Relaxed structures: Fm-3m YH2(111) on P-3m1 La2O2S(0001)

4 cells of YH2(111) on 3 of La2O2S(0001), with [1-10] along [1-100]; the film is strained by −4.6% and −4.6% in the plane and +1.8% along its normal. The learned potential PET-MAD placed the film on the substrate, for up to three pairs of terminations. DFT then relaxed up to 6 Å on each side of the interface, with the rest of the substrate held and the rest of the film rigid, and the same atoms of each slab alone.

The interface (32 H, 18 La, 18 O, 9 S and 16 Y atoms), relaxed in r2SCAN+rVV10:
93
Lattice="0 7.0017 0 -6.0636 -3.5008 0 0 0 44.8" pbc="T T F"
O -2.026 -1.17 6.545
O -4.048 2.33 6.545
O -0.005 2.33 6.545
La -4.048 -2.337 7.113
La -2.027 1.164 7.113
La -0.006 4.665 7.113
S -4.047 0 9.08
S -0.005 0.001 9.08
S -2.026 3.501 9.08
La -2.028 -1.17 11.038
La -4.049 2.331 11.038
La -0.007 2.331 11.038
O -4.042 -2.334 11.67
O -2.021 1.167 11.67
O 0 4.668 11.67
O -2.021 -1.167 13.45
O -4.042 2.334 13.45
O 0 2.334 13.45
La -4.042 -2.334 14.084
La -2.021 1.167 14.084
La 0 4.668 14.084
S -4.042 0 16.026
S 0 0 16.026
S -2.021 3.501 16.026
La -2.021 -1.167 17.967
La -4.042 2.334 17.967
La 0 2.334 17.967
O -4.042 -2.334 18.601
O -2.021 1.167 18.601
O 0 4.668 18.601
O -2.021 -1.167 20.381
O -4.042 2.334 20.381
O 0 2.334 20.381
La -4.048 -2.335 21.013
La -6.054 1.174 21.02
La -2.023 1.163 21.014
S -2.04 3.484 22.842
S -4.06 0.114 23.039
S -5.983 3.43 23.03
La -2.106 -1.188 24.82
La -0.044 2.277 24.814
La -3.605 2.588 25.195
O -4.147 -2.065 25.645
O -1.8 0.908 25.672
O -1.621 3.715 25.799
H -5.298 0.413 27.025
H -5.488 3.526 27.174
H -2.362 -1.318 27.258
H -2.813 2.2 27.425
Y -4.43 -1.496 27.967
Y -1.492 0.444 27.982
Y -1.443 3.853 28.019
Y -4.596 2.038 28.463
H -0.397 2.114 28.795
H -3.472 0.26 28.908
H -3.46 3.83 28.942
H -0.607 5.638 28.936
H -4.466 -1.425 30.29
H -1.491 0.341 30.324
H -1.487 3.861 30.347
H -4.521 2.087 30.526
Y -0.448 2.098 31.088
Y -3.494 0.32 31.189
Y -3.491 3.847 31.2
Y -0.495 5.6 31.209
H -5.53 -3.145 32.002
H -2.496 -1.413 32.009
H -5.53 0.329 32.005
H -2.463 2.081 31.993
H -3.497 0.344 33.405
H -0.465 2.094 33.405
H -3.497 3.844 33.405
H -0.465 5.595 33.405
Y -5.517 -3.159 34.218
Y -2.485 -1.408 34.218
Y -5.517 0.342 34.218
Y -2.485 2.093 34.218
H -4.506 -1.406 35.065
H -1.474 0.345 35.065
H -4.506 2.095 35.065
H -1.474 3.846 35.065
H -5.515 -3.155 36.486
H -2.483 -1.405 36.486
H -5.515 0.346 36.486
H -2.483 2.096 36.486
Y -4.5 -1.405 37.252
Y -1.468 0.345 37.252
Y -4.5 2.096 37.252
Y -1.468 3.846 37.252
H -3.485 0.35 38.256
H -0.454 2.101 38.256
H -3.485 3.851 38.256
H -0.454 5.602 38.256

The strained slab of Fm-3m YH2(111) alone (32 H and 16 Y atoms), relaxed in r2SCAN+rVV10:
48
Lattice="0 7.0017 0 -6.0636 -3.5008 0 0 0 25.6" pbc="T T F"
H -5.511 -3.162 7.279
H -2.479 -1.412 7.279
H -5.511 0.339 7.279
H -2.479 2.089 7.279
Y -4.5 -1.412 8.295
Y -1.468 0.339 8.295
Y -4.5 2.089 8.295
Y -1.468 3.84 8.295
H -3.489 0.339 9.014
H -0.458 2.09 9.014
H -3.489 3.84 9.014
H -0.458 5.59 9.014
H -4.5 -1.41 10.451
H -1.468 0.34 10.451
H -4.5 2.091 10.451
H -1.468 3.841 10.451
Y -3.49 0.34 11.275
Y -0.458 2.091 11.275
Y -3.49 3.841 11.275
Y -0.458 5.591 11.275
H -5.512 -3.163 12.103
H -2.48 -1.413 12.103
H -5.512 0.338 12.103
H -2.48 2.088 12.103
H -3.491 0.342 13.504
H -0.459 2.092 13.504
H -3.491 3.843 13.504
H -0.459 5.593 13.504
Y -5.51 -3.16 14.318
Y -2.479 -1.41 14.318
Y -5.51 0.34 14.318
Y -2.479 2.091 14.318
H -4.499 -1.408 15.164
H -1.468 0.343 15.164
H -4.499 2.093 15.164
H -1.468 3.844 15.164
H -5.509 -3.157 16.585
H -2.477 -1.407 16.585
H -5.509 0.344 16.585
H -2.477 2.094 16.585
Y -4.493 -1.407 17.352
Y -1.461 0.343 17.352
Y -4.493 2.094 17.352
Y -1.461 3.844 17.352
H -3.479 0.349 18.356
H -0.447 2.099 18.356
H -3.479 3.849 18.356
H -0.447 5.6 18.356
